Relaxed structures from a DFT study of these cases:
- interstitial F in TiSi2 (Cmcm)
- a neutral Si vacancy in TiSi2 (Cmcm); the lowest of the inequivalent Si sites
- F trapped at a vacancy of Si in TiSi2 (Cmcm); the lowest of the inequivalent Si sites
- a neutral Ti vacancy in TiSi2 (Cmcm)
- F trapped at a vacancy of Ti in TiSi2 (Cmcm)
- F migration by the interstitial mechanism in TiSi2 (Cmcm)

They can include metastable forms, forms that only their symmetry keeps from distorting, and reference structures, such as a clean host or a free molecule. Many lattices were held, and may come from another functional. Learned potentials proposed many of the starting structures, and made any amorphous part.

A supercell (1 F, 80 Si and 39 Ti atoms), relaxed in r2SCAN:
120
Lattice="-8.8213 6.7651 -7.1319 -8.8213 6.7651 7.1319 8.8213 6.7651 -7.1319" pbc="T T T"
Si -1.755 12.749 -11.591
Si -5.29 10.138 -9.801
Si -1.759 10.139 -9.801
Si 1.789 10.17 -9.811
Ti -3.523 12.129 -9.806
Ti 0.016 12.135 -9.807
Si -5.292 14.311 -9.807
Si -1.76 14.322 -9.808
Si 3.534 10.211 -8.056
Ti -5.282 8.15 -7.991
Ti -1.775 8.153 -8.009
Ti 1.77 8.159 -8.022
Ti 5.291 8.157 -8.021
Si -7.052 10.15 -8.019
Si -3.527 10.144 -8.009
Si 0.001 10.147 -8.029
Si -5.294 12.735 -8.026
Si -1.75 12.746 -8.024
Ti -7.056 14.922 -8.028
Ti -3.527 14.918 -8.033
Si -5.293 16.901 -8.026
Si -7.076 7.531 -6.228
Si 0.005 7.556 -6.247
Si 3.53 7.569 -6.24
Si 7.057 7.561 -6.244
Si -8.825 10.148 -6.243
Si -5.286 10.14 -6.228
Si -1.759 10.143 -6.244
Si 1.776 10.14 -6.241
Ti -7.058 12.14 -6.243
Ti -3.525 12.148 -6.246
Ti 0.012 12.148 -6.245
Si -8.821 14.321 -6.237
Si -5.294 14.321 -6.244
Si -1.758 14.322 -6.241
Si -7.059 16.905 -6.248
Ti -8.824 18.912 -6.247
Si -3.518 7.379 -6.112
Si -0.04 5.987 -4.459
Si 3.527 5.978 -4.459
Ti -8.841 8.18 -4.455
Ti -5.309 8.196 -4.474
Ti -1.722 8.203 -4.458
Ti 1.765 8.16 -4.454
Ti 5.293 8.159 -4.455
Si 3.532 10.146 -4.461
Si -10.59 10.155 -4.465
Si -3.518 10.159 -4.455
Si 0.01 10.159 -4.468
Si -8.826 12.745 -4.452
Si -5.293 12.734 -4.462
Si -1.753 12.736 -4.461
Ti -10.585 14.927 -4.452
Ti -7.059 14.915 -4.46
Ti -3.523 14.906 -4.469
Si -8.823 16.916 -4.454
Si -5.284 16.895 -4.48
Si -7.014 5.954 -4.433
Si -7.065 10.162 -4.45
Si -4.028 5.696 -4.059
F -5.197 5.485 -2.803
Si -3.511 3.357 -2.691
Si -0.003 3.377 -2.676
Ti -1.792 5.371 -2.676
Ti 1.752 5.366 -2.681
Si -7.059 7.533 -2.665
Si -3.49 7.584 -2.698
Si 0.003 7.557 -2.672
Si -12.347 10.143 -2.675
Si 1.765 10.147 -2.676
Si -8.825 10.155 -2.675
Si -5.29 10.156 -2.674
Si -1.755 10.165 -2.677
Ti -14.108 12.13 -2.668
Ti -10.591 12.139 -2.669
Ti -7.061 12.148 -2.671
Ti -3.525 12.149 -2.675
Ti 0.006 12.146 -2.675
Si -12.351 14.325 -2.665
Si -8.823 14.332 -2.664
Si -5.293 14.306 -2.676
Si -1.762 14.329 -2.678
Ti 0.003 1.4 -0.894
Si -1.758 3.394 -0.896
Si -6.961 5.913 -0.944
Si -3.599 5.975 -0.93
Si -0.013 5.981 -0.893
Ti -8.835 8.177 -0.896
Ti -5.284 8.185 -0.873
Ti -1.74 8.183 -0.895
Si -10.584 10.153 -0.888
Si -7.059 10.158 -0.895
Si -3.519 10.163 -0.897
Si 0.005 10.156 -0.889
Si -8.83 12.731 -0.887
Si -5.293 12.742 -0.884
Si -1.76 12.744 -0.894
Si -15.879 12.751 -0.894
Si -12.351 12.758 -0.876
Si -3.53 3.378 0.89
Ti -5.283 5.371 0.901
Ti -1.766 5.386 0.896
Si -7.063 7.508 0.863
Si -3.507 7.528 0.88
Si -12.342 10.128 0.873
Si -8.822 10.147 0.891
Si -5.291 10.141 0.882
Si -1.759 10.147 0.896
Ti -14.124 12.118 0.883
Ti -10.593 12.132 0.893
Ti -7.061 12.141 0.899
Ti -3.527 12.141 0.896
Si -7.051 5.987 2.679
Si -3.525 5.989 2.683
Ti -8.811 8.156 2.671
Ti -5.288 8.156 2.664
Si -10.574 10.149 2.667
Si -7.052 10.148 2.67
Si -3.528 10.152 2.673
Si -7.045 7.564 4.461
